Relaxed point defects in CdMg7O8 (P4/mmm)

Each is one defect in a periodic cell, named by the atoms that it adds and removes. Nearby atoms may have rearranged, and its site needn't be the most stable one. Unless it was free, the lattice is the bulk crystal's, which may come from another functional.

Cd in place of one O atom (Cd6Mg35O39, charge -3, atomic moments summing to 0.6 μB), loosely relaxed in r2SCAN:
80
Lattice="0 4.3037 8.5774 4.3037 -8.6075 0 8.6075 4.3037 0" pbc="T T T"
O 6.559 -4.153 0.044
O 4.37 -2.098 0.03
Mg 6.464 -2.137 0.008
Mg 10.522 -2.089 0.034
Cd 8.555 -0.029 0.011
O 10.637 0.14 0.003
Cd 8.609 4.096 0.059
O 6.441 2.113 2.144
Mg 6.413 -4.334 2.165
O 2.134 -2.172 2.161
Mg 8.57 -2.168 2.239
Mg 4.297 -2.139 2.196
O 6.467 -2.119 2.164
Mg 2.099 0.006 2.151
Mg 6.446 -0.001 2.204
Mg 10.802 -0.024 2.168
Mg 8.586 2.102 2.226
Mg 4.333 2.174 2.211
Mg 6.494 4.317 2.155
O 8.607 -4.305 2.306
O 10.601 -2.148 2.283
O 4.321 0.001 2.277
O 8.568 0.002 2.314
O 2.277 2.141 2.253
Mg 4.268 -6.497 2.371
O 4.313 -4.204 2.389
O 8.595 4.139 2.435
Mg 6.494 -2.157 4.249
O 4.301 -2.113 4.243
Mg 4.292 0.045 4.217
Mg 4.298 -4.307 4.287
O 6.462 -4.312 4.284
Mg 8.599 -4.308 4.274
O 8.602 -2.158 4.282
Mg 10.713 -2.159 4.313
O 2.146 -0.005 4.275
O 6.453 0.01 4.266
Mg 8.607 -0.01 4.292
O 10.744 -0.001 4.29
Mg 2.183 2.149 4.308
Mg 6.449 2.145 4.277
O 8.562 2.101 4.295
Mg 10.713 2.145 4.252
O 4.335 2.186 4.265
O 6.444 4.279 4.29
Mg 8.604 4.252 4.335
O 8.597 6.399 4.31
O 4.308 0.137 6.121
O 4.288 -4.439 6.18
Mg 4.347 -2.066 6.174
O 6.598 -2.147 6.273
Mg 8.631 -2.147 6.329
O 8.597 -0.006 6.26
Mg 8.57 2.12 6.345
Mg 4.307 2.177 6.34
O 10.62 2.168 6.302
O 4.326 4.283 6.25
O 8.572 4.285 6.278
Mg 6.385 -4.281 6.424
Mg 2.186 -0.022 6.395
Mg 6.42 -0.016 6.391
Mg 10.813 0.035 6.422
O 2.159 2.133 6.401
O 6.457 2.166 6.419
Mg 6.444 4.285 6.356
O 6.429 6.396 6.397
Mg 8.598 6.421 6.361
O 10.671 -0.207 8.529
Cd 4.301 0.165 8.522
Cd 4.314 4.316 8.546
O 8.532 6.366 8.524
Cd 4.299 -2.186 8.55
Mg 6.675 -2.115 8.563
Cd 8.624 0.004 8.569
Mg 2.146 2.123 8.567
O 8.55 2.161 8.574
O 2.248 4.096 8.573
O 6.436 4.288 8.572
O 4.339 6.439 8.573
Mg 6.428 6.405 8.552

One Cd vacancy (Cd9Mg70O80, charge -2), relaxed in r2SCAN:
159
Lattice="4.3037 8.6075 -8.5774 4.3037 8.6075 8.5774 8.6075 -4.3037 -8.5774" pbc="T T T"
Mg 10.769 2.161 -12.88
O 10.755 4.304 -12.862
Mg 10.769 6.445 -12.88
O 12.911 6.459 -12.862
O 8.607 4.304 -10.874
O 12.911 8.607 -10.874
Mg 10.746 -0.013 -10.763
Mg 8.606 2.146 -10.771
Mg 10.754 4.306 -10.775
Mg 8.594 6.468 -10.763
Mg 12.913 6.46 -10.775
Mg 10.753 8.609 -10.771
O 10.76 2.156 -10.716
O 10.763 6.454 -10.716
O 8.605 -2.21 -8.577
Cd 8.609 -0.05 -8.577
O 10.761 0.019 -8.577
O 8.61 2.135 -8.577
Mg 10.75 2.145 -8.578
Mg 6.455 2.152 -8.577
O 6.451 4.286 -8.577
Cd 8.595 4.304 -8.577
O 10.754 4.301 -8.577
O 8.627 6.454 -8.577
Mg 10.752 6.464 -8.578
O 12.908 6.46 -8.577
Mg 6.352 6.562 -8.577
O 6.398 8.609 -8.577
Cd 8.557 8.606 -8.577
O 10.743 8.604 -8.577
Cd 12.911 8.619 -8.577
O 12.893 10.763 -8.577
Mg 15.17 10.862 -8.577
Mg 8.607 -2.252 -6.468
Mg 4.303 6.555 -6.468
Mg 6.355 8.607 -6.468
Mg 15.163 12.911 -6.468
O 6.454 -2.152 -6.438
Mg 6.467 -0.014 -6.391
Mg 10.746 -0.013 -6.391
Mg 8.606 2.146 -6.383
O 6.455 2.152 -6.434
O 10.76 2.155 -6.439
Mg 6.444 4.317 -6.392
Mg 10.754 4.306 -6.379
O 6.456 6.455 -6.438
Mg 8.594 6.468 -6.391
O 10.763 6.454 -6.439
Mg 12.913 6.46 -6.379
Mg 10.753 8.608 -6.383
Mg 8.594 10.748 -6.392
O 6.455 10.76 -6.438
O 10.759 10.759 -6.434
Mg 12.924 10.771 -6.392
O 15.062 10.758 -6.438
O 8.608 0.012 -6.283
O 4.303 4.292 -6.283
O 8.607 4.304 -6.281
O 8.619 8.607 -6.283
O 12.911 8.607 -6.28
O 12.899 12.911 -6.283
O 4.303 8.607 -6.249
O 4.303 -2.152 -4.288
Mg 4.29 -0.003 -4.281
O 6.456 -0.002 -4.291
Mg 8.61 -0.014 -4.296
O 4.301 2.151 -4.286
Mg 6.455 2.152 -4.288
O 8.609 2.153 -4.286
Mg 10.769 2.161 -4.274
O 2.151 4.304 -4.288
Mg 4.3 4.317 -4.296
O 6.454 4.306 -4.291
Mg 8.62 4.306 -4.281
O 10.755 4.304 -4.292
Mg 10.769 6.445 -4.274
O 4.303 6.452 -4.285
Mg 6.445 6.466 -4.303
O 8.607 6.455 -4.288
O 12.911 6.459 -4.292
Mg 4.303 8.607 -4.289
O 6.459 8.607 -4.285
Mg 8.594 8.604 -4.296
O 10.76 8.605 -4.286
Mg 12.914 8.594 -4.281
Mg 6.445 10.749 -4.303
O 8.605 10.758 -4.291
Mg 10.759 10.759 -4.288
O 12.913 10.76 -4.291
Mg 8.604 12.924 -4.281
O 10.758 12.913 -4.286
Mg 12.924 12.914 -4.296
O 4.315 -0.001 -2.294
O 4.303 4.304 -2.297
O 8.595 4.304 -2.294
O 4.303 8.607 -2.289
O 8.607 8.607 -2.297
O 12.911 8.619 -2.294
O 8.607 12.899 -2.294
Mg 4.29 2.14 -2.185
Mg 8.62 2.163 -2.185
Mg 6.461 4.302 -2.194
Mg 8.62 6.443 -2.186
Mg 4.301 6.451 -2.198
Mg 6.46 8.605 -2.198
Mg 10.77 8.594 -2.185
Mg 8.608 10.765 -2.194
Mg 6.468 12.924 -2.185
Mg 10.747 12.924 -2.186
Mg 2.051 0 -2.109
O 2.152 2.153 -2.139
O 6.455 2.152 -2.143
O 10.759 2.151 -2.14
Mg 10.859 4.304 -2.108
Mg 12.911 6.355 -2.109
O 6.451 6.457 -2.138
O 10.758 6.456 -2.14
O 6.454 10.755 -2.138
O 10.759 10.759 -2.143
O 10.76 15.062 -2.14
Mg 8.607 15.163 -2.109
Mg 2.045 2.049 0
O 4.322 2.148 0
Mg 6.455 2.152 0
Cd 4.303 4.291 0
O 6.471 4.306 0
Cd 8.657 4.305 0
O 10.816 4.301 0
Mg 10.861 6.348 0
Mg 6.462 6.446 0
O 4.306 6.45 0
O 8.588 6.457 0
Cd 4.303 8.607 0
O 6.46 8.61 0
Cd 8.619 8.607 0
O 10.763 8.625 0
Mg 6.464 10.766 0
O 8.604 10.775 0
O 6.453 12.892 0
Cd 8.606 12.961 0
O 8.609 15.121 0
O 6.451 6.457 2.139
O 6.453 10.755 2.139
Mg 6.461 4.302 2.194
Mg 8.62 6.442 2.186
Mg 4.301 6.451 2.198
Mg 6.46 8.605 2.198
Mg 8.608 10.765 2.194
Mg 6.468 12.924 2.186
O 4.303 4.304 2.297
O 4.303 8.607 2.289
O 8.607 8.607 2.297
O 2.151 4.304 4.289
O 4.303 6.452 4.286
Mg 6.445 6.465 4.303
Mg 4.303 8.607 4.29
O 6.459 8.607 4.286
Mg 6.445 10.749 4.303
O 4.303 8.607 6.249

One Mg vacancy (Cd10Mg69O80, charge -2), relaxed in r2SCAN:
159
Lattice="4.3037 8.6075 -8.5774 4.3037 8.6075 8.5774 8.6075 -4.3037 -8.5774" pbc="T T T"
O 12.907 4.301 -14.858
Mg 10.765 2.148 -12.854
O 10.759 4.308 -12.872
O 8.603 6.456 -12.86
Mg 10.764 6.461 -12.877
O 12.896 6.456 -12.857
O 8.608 4.304 -10.873
O 12.916 8.604 -10.873
Mg 8.62 2.14 -10.762
Mg 10.759 4.31 -10.786
Mg 8.595 6.468 -10.762
Mg 12.904 6.457 -10.775
Mg 10.747 8.614 -10.764
Mg 15.064 8.615 -10.775
O 10.764 2.189 -10.735
O 10.759 6.452 -10.722
O 8.368 -2.149 -8.577
Cd 8.679 -0.067 -8.577
O 10.762 0.24 -8.577
Mg 6.472 2.142 -8.577
O 8.581 2.146 -8.577
Mg 10.762 2.202 -8.577
O 6.45 4.293 -8.577
Cd 8.608 4.304 -8.577
O 10.765 4.315 -8.577
Mg 6.454 6.406 -8.577
O 12.916 6.447 -8.577
O 8.634 6.462 -8.577
Mg 10.743 6.466 -8.577
O 6.453 8.368 -8.578
O 10.748 8.573 -8.577
Cd 12.9 8.602 -8.577
O 15.054 8.603 -8.577
Cd 8.536 8.675 -8.577
Mg 10.809 10.757 -8.578
O 12.922 10.754 -8.577
Mg 15.073 10.776 -8.577
Mg 8.662 -2.151 -6.444
O 6.419 -2.147 -6.419
Mg 6.469 -0.006 -6.39
Mg 8.62 2.14 -6.392
O 6.456 2.155 -6.432
O 10.764 2.189 -6.419
Mg 6.457 4.298 -6.368
Mg 10.759 4.31 -6.369
O 6.451 6.419 -6.419
Mg 4.31 6.469 -6.39
Mg 8.596 6.468 -6.392
O 10.759 6.452 -6.432
Mg 12.904 6.457 -6.38
Mg 10.747 8.614 -6.39
Mg 15.064 8.615 -6.38
Mg 6.455 8.662 -6.443
Mg 8.554 10.759 -6.443
O 10.796 10.755 -6.419
Mg 12.917 10.76 -6.369
O 15.06 10.76 -6.432
Mg 15.075 12.923 -6.393
O 8.604 0.004 -6.281
O 4.301 4.299 -6.282
O 8.607 4.304 -6.282
O 8.611 8.604 -6.281
O 12.916 8.605 -6.282
O 6.456 10.759 -6.3
O 12.911 12.911 -6.282
Mg 4.295 0.01 -4.284
O 6.456 0 -4.288
Mg 8.616 -0.01 -4.294
O 10.76 0.015 -4.28
Mg 6.452 2.147 -4.277
Mg 10.765 2.148 -4.3
O 4.319 2.152 -4.297
O 8.612 2.152 -4.295
Mg 4.294 4.295 -4.284
O 6.456 4.3 -4.282
Mg 8.608 4.304 -4.289
O 10.759 4.308 -4.283
O 4.304 6.456 -4.289
Mg 6.45 6.46 -4.3
O 8.603 6.456 -4.295
Mg 10.764 6.461 -4.277
O 12.896 6.456 -4.297
Mg 4.314 8.616 -4.294
O 6.455 8.593 -4.28
Mg 8.599 8.617 -4.293
O 10.759 8.608 -4.289
Mg 12.92 8.598 -4.284
O 15.064 8.623 -4.297
Mg 6.456 10.76 -4.287
O 8.623 10.759 -4.28
Mg 10.755 10.754 -4.3
O 12.915 10.76 -4.283
Mg 8.598 12.903 -4.294
O 10.76 12.907 -4.295
Mg 12.911 12.912 -4.289
O 4.307 -0.004 -2.296
O 2.152 2.153 -2.277
O 4.308 4.307 -2.296
O 8.608 4.304 -2.296
O 12.907 4.3 -2.296
O 4.307 8.612 -2.296
O 8.603 8.611 -2.296
O 12.908 8.611 -2.296
O 8.605 12.906 -2.295
O 6.493 2.148 -2.158
Mg 8.613 2.153 -2.209
Mg 6.444 4.292 -2.185
Mg 10.771 4.316 -2.185
Mg 4.297 6.443 -2.187
Mg 8.601 6.455 -2.208
O 10.722 6.46 -2.158
Mg 6.455 8.6 -2.198
Mg 10.772 8.602 -2.187
Mg 8.615 10.758 -2.197
Mg 10.76 12.906 -2.208
O 10.755 15.026 -2.158
Mg 8.614 15.076 -2.187
Mg 2.152 0.055 -2.133
Mg 4.249 2.151 -2.133
O 10.756 2.153 -2.145
Mg 2.153 4.25 -2.134
O 6.459 6.455 -2.145
Mg 12.966 6.456 -2.134
O 6.456 10.76 -2.138
O 10.76 10.763 -2.145
Cd 0.068 0.072 0
O 4.544 2.149 -0.001
Cd 4.236 4.232 0
O 6.45 4.331 0
Cd 8.608 4.304 0
O 10.766 4.277 0
O 4.339 6.444 0
Mg 6.445 6.439 0
O 8.597 6.461 0
Mg 10.709 6.458 0
Cd 4.31 8.597 0
O 6.465 8.612 0
Cd 8.618 8.613 0
O 10.771 8.642 0
Mg 6.456 10.759 0
O 8.603 10.769 0
Cd 8.602 12.922 0
O 8.573 15.075 0
Mg 2.153 4.249 2.134
O 6.459 6.455 2.145
O 6.456 10.76 2.138
Mg 6.444 4.292 2.185
Mg 4.298 6.443 2.187
Mg 8.602 6.455 2.209
Mg 6.455 8.6 2.198
Mg 8.615 10.758 2.198
O 4.308 4.307 2.296
O 4.307 8.613 2.296
O 8.602 8.611 2.296
O 4.304 6.456 4.289
Mg 6.45 6.46 4.3
Mg 4.314 8.616 4.294
O 6.455 8.592 4.28
Mg 6.456 10.759 4.287
